Relaxed structures from a DFT study of an interstitial O2 molecule in amorphous InGaZnO4 of low density (5.53 g/cm³)

They can include metastable forms and reference structures, such as a clean host or a free molecule. Learned potentials proposed many of the starting structures, and made any amorphous part.

A periodic cell (Ga24In24O98Zn24, charge -2), relaxed in HSE06:
170
Lattice="13.157 0 0 0 13.157 0 0 0 13.157" pbc="T T T"
O 10.509 9.773 0.047
O 7.848 12.199 0.086
O 2.596 4.795 0.269
In 4.713 8.271 0.294
Zn 0.372 0.02 0.407
O 8.755 4.895 0.418
Zn 3.511 12.968 0.354
O 6.401 1.654 0.712
In 2.208 10.236 0.73
Ga 9.367 13.088 0.702
O 3.146 1.623 0.809
In 7.833 3.101 0.769
Zn 4.835 2.741 0.875
O 10.793 6.793 0.913
Zn 9.486 8.319 0.927
In 6.135 11.368 0.989
In 6.888 6.172 1.119
Ga 12.037 10.218 1.051
O 0.786 6.499 1.373
O 3.155 8.558 1.535
O 3.99 11.463 1.474
O 12.363 11.975 1.474
Ga 13.062 2.637 1.66
O 5.967 4.372 1.699
O 11.352 3.103 1.948
In 10.235 4.965 1.976
Ga 2.008 5.303 1.982
O 5.822 7.713 2.145
Zn 12.386 7.152 2.24
O 0.691 1.036 2.349
O 9.801 0.285 2.378
O 1.227 3.687 2.465
O 11.87 9.069 2.52
O 1.316 10.646 2.572
Zn 2.381 2.08 2.725
O 8.209 6.258 2.735
O 9.025 8.919 2.741
O 8.752 3.536 2.829
O 6.703 10.94 2.852
Zn 10.109 2.089 3.008
O 3.482 5.796 3.005
O 4.254 2.818 3.072
Ga 4.845 4.572 3.171
In 3.969 7.978 3.344
In 0.214 12.358 3.307
O 11.687 5.622 3.389
Zn 3.668 11.806 3.363
In 7.388 8.093 3.649
Ga 10.5 9.345 3.742
O 4.997 0.009 3.865
Ga 1.754 9.812 4.147
Ga 6.588 12.178 4.147
O 1.952 7.947 4.171
Zn 9.899 12.705 4.157
In 7.909 4.954 4.319
O 3.604 10.037 4.273
O 2.087 12.462 4.364
Ga 4.618 1.677 4.521
O 8.015 0.01 4.718
O 5.779 5.027 4.687
O 10.116 10.878 4.66
O 5.591 8.223 4.789
O 12.007 12.998 4.813
O 10.164 1.73 4.923
Ga 12.43 4.826 4.879
O 2.781 1.888 5.039
O 10.991 8.398 5.25
O 0.386 10.411 5.181
O 8.146 6.881 5.322
O 12.821 3.026 5.389
O 1.067 5.229 5.456
In 8.195 1.823 5.69
O 5.944 2.09 5.652
Ga 1.892 6.912 5.694
Zn 4.947 9.911 5.688
O 6.302 11.22 5.673
Ga 11.826 1.494 5.793
Zn 5.389 6.629 5.842
Ga 2.19 0.313 5.855
Zn 1.621 3.355 5.954
O 8.013 3.837 6.021
Zn 12.652 8.963 6.04
O 11.497 5.645 6.247
Zn 12.849 11.868 6.271
In 9.904 7.005 6.385
O 3.546 6.89 6.454
Zn 10.072 10.419 6.491
O 0.568 0.4 6.747
In 6.001 3.797 6.849
O 0.643 7.694 6.787
Zn 7.168 12.252 6.975
O 3.88 4.148 7.257
O 8.115 0.846 7.542
O 11.876 10.61 7.479
O 3.062 13.101 7.467
O 11.112 1.384 7.564
O 2.782 3.26 7.582
O 5.944 5.868 7.593
O 4.432 10.261 7.574
In 13.011 5.983 7.724
O 9.675 8.812 7.658
O 8.719 11.287 7.72
O 9.005 6.054 8.143
O 6.915 8.545 8.062
Ga 4.277 11.972 8.255
Zn 9.652 13.136 8.293
In 3.668 6.017 8.391
O 5.894 12.799 8.375
Ga 7.322 6.72 8.462
O 0.483 2.513 8.621
Ga 8.327 9.707 8.589
Ga 11.826 2.635 8.727
O 6.482 2.939 8.666
O 1.62 5.674 8.681
Ga 5.234 9.117 8.746
In 1.523 0.76 8.784
O 11.66 4.47 8.755
O 11.633 7.147 8.76
Zn 11.306 8.989 8.762
Ga 6.859 1.135 9.012
Ga 10.486 5.792 9.221
Zn 12.203 11.588 9.208
Zn 1.68 3.872 9.323
O 3.972 7.94 9.355
O 0.653 12.341 9.712
O 10.55 12.407 9.816
O 3.643 11.776 10.013
O 4.243 5.038 10.171
O 6.028 9.9 10.175
O 8.145 0.654 10.338
O 7.217 6.88 10.289
O 1.379 9.394 10.447
O 8.798 9.691 10.393
O 11.78 9.911 10.422
O 2.555 1.468 10.548
O 11.344 2.31 10.495
In 5.584 3.483 10.483
O 5.674 1.377 10.588
Zn 4.086 0.376 10.773
Ga 2.846 8.349 10.766
Zn 1.836 11.357 10.834
O 10.078 5.905 11.005
In 10.035 0.936 11.147
O 1.159 4.01 11.197
In 7.256 8.7 11.414
Ga 13.039 8.989 11.438
Zn 4.871 10.817 11.4
In 10.167 10.87 11.438
In 8.145 5.596 11.642
Zn 12.529 3.199 11.696
O 7.215 3.813 11.699
O 2.643 6.804 11.706
O 12.67 7.223 11.673
Ga 3.925 5.383 12.05
In 6.943 0.639 12.126
O 3.527 9.508 12.088
O 4.34 3.48 12.227
In 2.319 2.666 12.308
Ga 11.264 6.237 12.375
O 5.134 12.514 12.38
In 0.938 5.814 12.46
O 10.563 12.594 12.518
O 5.327 6.43 12.741
O 1.852 12.087 12.749
O 12.22 4.747 12.785
O 9.004 1.576 12.948
O 8.07 7.464 12.915
O 6.145 9.684 12.909
O 0.268 1.982 13.055
O 0.268 9.67 13.102
